Relaxed surfaces of ErThCo (P21/m)

Miller indices refer to the conventional cell with roughly a = 5.7 Å, b = 4.1 Å, c = 6.9 Å, beta = 111.7°. A slab's termination, or an adsorbate's site, needn't be the most stable one. Unless it was free, the lattice is the bulk crystal's, which may come from another functional.

A (001) slab (4 Co, 4 Er and 4 Th atoms), relaxed in r2SCAN:
12
Lattice="4.1267 0 0 0 5.6975 0 0 0 25.745" pbc="T T F"
Th 3.095 4.637 7.799
Er 1.032 1.852 8.636
Co 1.032 4.772 9.315
Co 3.095 3.067 10.008
Er 3.095 0.352 10.935
Th 1.032 3.368 11.64
Th 3.095 2.329 14.105
Er 1.032 5.345 14.81
Co 1.032 2.631 15.737
Co 3.095 0.926 16.43
Er 3.095 3.845 17.109
Th 1.032 1.061 17.946

A (001) slab with H added as an adsorbate (8 Co, 8 Er, 1 H and 8 Th atoms), relaxed in r2SCAN with the first 14 atoms held:
25
Lattice="4.1267 5.6975 0 -4.1267 5.6975 0 0 0 25.745" pbc="T T F"
Th -1.032 4.637 6.549
Th 3.095 4.637 6.549
Er 1.032 1.852 7.386
Er 1.032 7.549 7.386
Co -3.095 4.772 8.065
Co 1.032 4.772 8.065
Co -1.032 3.067 8.758
Co -1.032 8.764 8.758
Er -1.032 6.05 9.685
Er 3.095 6.05 9.685
Th 1.032 3.368 10.39
Th 1.032 9.066 10.39
Th -1.032 2.329 12.855
Th -1.032 8.027 12.855
Er -3.053 5.349 13.575
Er 0.99 5.349 13.576
Co 1.014 2.632 14.483
Co 1.049 8.328 14.482
Co 3.096 6.55 15.072
Co -1.032 6.639 15.207
Er -1.032 9.528 15.828
Er -1.033 3.897 15.905
Th -3.223 6.846 16.707
Th 1.156 6.844 16.706
H -1.031 2.526 17.632

A (001) slab with H added as an adsorbate (8 Co, 8 Er, 1 H and 8 Th atoms), relaxed in r2SCAN with the first 14 atoms held:
25
Lattice="4.1267 5.6975 0 -4.1267 5.6975 0 0 0 25.745" pbc="T T F"
Th -1.032 4.637 6.549
Th 3.095 4.637 6.549
Er 1.032 1.852 7.386
Er 1.032 7.549 7.386
Co -3.095 4.772 8.065
Co 1.032 4.772 8.065
Co -1.032 3.067 8.758
Co -1.032 8.764 8.758
Er -1.032 6.05 9.685
Er 3.095 6.05 9.685
Th 1.032 3.368 10.39
Th 1.032 9.066 10.39
Th -1.032 2.329 12.855
Th -1.032 8.027 12.855
Er -3.112 5.35 13.529
Er 1.05 5.35 13.529
Co 1.024 2.672 14.463
Co 1.041 8.371 14.463
Co -1.031 6.68 15.006
Co 3.096 6.632 15.178
Er -1.031 9.593 15.825
Er -1.031 3.84 15.899
Th -2.967 6.703 16.68
Th 0.904 6.703 16.68
H -1.031 5.35 17.542

A (001) slab with CO added as an adsorbate (1 C, 8 Co, 8 Er, 1 O and 8 Th atoms), relaxed in r2SCAN with the first 14 atoms held:
26
Lattice="4.1267 5.6975 0 -4.1267 5.6975 0 0 0 25.745" pbc="T T F"
Th -1.032 4.637 6.549
Th 3.095 4.637 6.549
Er 1.032 1.852 7.386
Er 1.032 7.549 7.386
Co -3.095 4.772 8.065
Co 1.032 4.772 8.065
Co -1.032 3.067 8.758
Co -1.032 8.764 8.758
Er -1.032 6.05 9.685
Er 3.095 6.05 9.685
Th 1.032 3.368 10.39
Th 1.032 9.066 10.39
Th -1.032 2.329 12.855
Th -1.032 8.027 12.855
Er -3.096 5.351 13.455
Er 1.032 5.305 13.63
Co 1.031 2.627 14.414
Co 1.031 8.272 14.388
Co -1.054 6.598 15.064
Co 3.115 6.598 15.063
Er -1.224 3.82 15.948
Er -0.841 9.516 15.95
Th -3.098 6.793 16.637
Th 1.03 6.695 16.818
O -3.096 4.576 17.264
C 1.032 8.891 17.264

A (001) slab with CO added as an adsorbate (1 C, 8 Co, 8 Er, 1 O and 8 Th atoms), relaxed in r2SCAN with the first 14 atoms held:
26
Lattice="4.1267 5.6975 0 -4.1267 5.6975 0 0 0 25.745" pbc="T T F"
Th -1.032 4.637 6.549
Th 3.095 4.637 6.549
Er 1.032 1.852 7.386
Er 1.032 7.549 7.386
Co -3.095 4.772 8.065
Co 1.032 4.772 8.065
Co -1.032 3.067 8.758
Co -1.032 8.764 8.758
Er -1.032 6.05 9.685
Er 3.095 6.05 9.685
Th 1.032 3.368 10.39
Th 1.032 9.066 10.39
Th -1.032 2.329 12.855
Th -1.032 8.027 12.855
Er 1.031 5.429 13.541
Er -3.096 5.338 13.646
Co 1.032 2.633 14.459
Co 1.029 8.341 14.499
Co -0.959 6.733 15.23
Co 3.018 6.734 15.229
C 1.033 9.853 15.617
Er -0.757 3.975 15.935
Er 2.822 3.975 15.932
Th -3.095 6.505 16.744
Th 1.032 7.17 16.799
O 1.046 9.699 17.061

A (001) slab (6 Co, 6 Er and 6 Th atoms), relaxed in r2SCAN:
18
Lattice="4.1267 0 0 0 5.6975 0 0 0 32.0922" pbc="T T F"
Th 3.095 4.633 7.793
Er 1.032 1.854 8.631
Co 1.032 4.783 9.313
Co 3.095 3.076 9.991
Er 3.095 0.362 10.93
Th 1.032 3.368 11.637
Th 3.095 2.292 14.153
Er 1.032 5.275 14.84
Co 1.032 2.577 15.722
Co 3.095 0.807 16.37
Er 3.095 3.806 17.252
Th 1.032 1.092 17.939
Th 3.095 0.016 20.455
Er 1.032 3.022 21.162
Co 1.032 0.308 22.101
Co 3.095 4.298 22.779
Er 3.095 1.529 23.461
Th 1.032 4.448 24.299
